Relaxed crystal structures

TlNbO3 (Amm2), relaxed in r2SCAN:
{"group": "Amm2", "cell": {"a": 3.967, "b": 5.909, "c": 5.972}, "sites": [["Tl", "2a", 0, 0, 0], ["Nb", "2b", 0.5, 0, 0.5143], ["O", "2a", 0, 0, 0.4592], ["O", "4e", 0.5, 0.2605, 0.2124]]}

BiNbO4 (C2/c), relaxed in r2SCAN:
{"group": "I2/a", "cell": {"a": 5.509, "b": 11.275, "c": 5.117, "beta": 95.07}, "sites": [["Bi", "4e", 0.25, 0.1164, 0], ["Nb", "4e", 0.25, 0.6495, 0], ["O", "8f", 0.0172, 0.7178, 0.2166], ["O", "8f", 0.9027, 0.4572, 0.2414]]}

PbNb2O6 (R3m), relaxed in PBEsol:
{"group": "R3m", "cell": {"a": 5.609, "c": 13.838}, "sites": [["Pb", "3a", 0, 0, 0], ["Nb", "3a", 0, 0, 0.2418], ["Nb", "3a", 0, 0, 0.7403], ["O", "9b", 0.1679, 0.8321, 0.3096], ["O", "9b", 0.1706, 0.8294, 0.8064]]}

TlNbO3 (Fd-3m), relaxed in PBEsol:
{"group": "Fd-3m", "origin": 2, "cell": {"a": 10.629}, "sites": [["Tl", "16d", 0.5, 0.5, 0.5], ["Nb", "16c", 0, 0, 0], ["O", "48f", 0.3109, 0.125, 0.125]]}

NaNbO3 (R3c), relaxed in PBEsol:
{"group": "R3c", "cell": {"a": 5.489, "c": 13.716}, "sites": [["Na", "6a", 0, 0, 0.2723], ["Nb", "6a", 0, 0, 0.0133], ["O", "18b", 0.1031, 0.3369, 0.082]]}

TlNbO3 (P1), relaxed in r2SCAN:
{"group": "P1", "cell": {"a": 7.569, "b": 7.571, "c": 13.014, "alpha": 73.73, "beta": 73.45, "gamma": 60.07}, "sites": [["Tl", "1a", 0, 0, 0], ["Tl", "1a", 0.017, 0.9969, 0.5047], ["Tl", "1a", 0.0823, 0.5196, 0.5016], ["Tl", "1a", 0.2331, 0.7651, 0.2568], ["Tl", "1a", 0.4802, 0.9274, 0.0159], ["Tl", "1a", 0.5212, 0.4253, 0.999], ["Tl", "1a", 0.6077, 0.4817, 0.5084], ["Tl", "1a", 0.7591, 0.235, 0.7585], ["Nb", "1a", 0.0166, 0.4987, 0.0026], ["Nb", "1a", 0.2252, 0.2635, 0.2646], ["Nb", "1a", 0.247, 0.7624, 0.7467], ["Nb", "1a", 0.2741, 0.2424, 0.7563], ["Nb", "1a", 0.5209, 0.0028, 0.5027], ["Nb", "1a", 0.73, 0.2824, 0.2486], ["Nb", "1a", 0.7383, 0.7798, 0.248], ["Nb", "1a", 0.7578, 0.7241, 0.7583], ["O", "1a", 0.0235, 0.539, 0.2834], ["O", "1a", 0.024, 0.1689, 0.2869], ["O", "1a", 0.1481, 0.2867, 0.91], ["O", "1a", 0.1638, 0.6491, 0.9131], ["O", "1a", 0.1663, 0.0229, 0.7852], ["O", "1a", 0.2121, 0.3462, 0.1001], ["O", "1a", 0.2765, 0.1699, 0.4128], ["O", "1a", 0.3445, 0.4629, 0.7279], ["O", "1a", 0.3461, 0.2108, 0.6026], ["O", "1a", 0.3528, 0.8331, 0.5972], ["O", "1a", 0.4647, 0.9795, 0.2255], ["O", "1a", 0.4645, 0.3517, 0.222], ["O", "1a", 0.5327, 0.0271, 0.7912], ["O", "1a", 0.5365, 0.6562, 0.7834], ["O", "1a", 0.6495, 0.5384, 0.2911], ["O", "1a", 0.6533, 0.7924, 0.409], ["O", "1a", 0.6526, 0.1599, 0.4102], ["O", "1a", 0.7147, 0.8503, 0.6006], ["O", "1a", 0.7873, 0.653, 0.909], ["O", "1a", 0.8325, 0.7242, 0.0977], ["O", "1a", 0.835, 0.9785, 0.224], ["O", "1a", 0.8399, 0.3528, 0.1016], ["O", "1a", 0.9731, 0.4671, 0.7193], ["O", "1a", 0.9771, 0.8348, 0.7246]]}
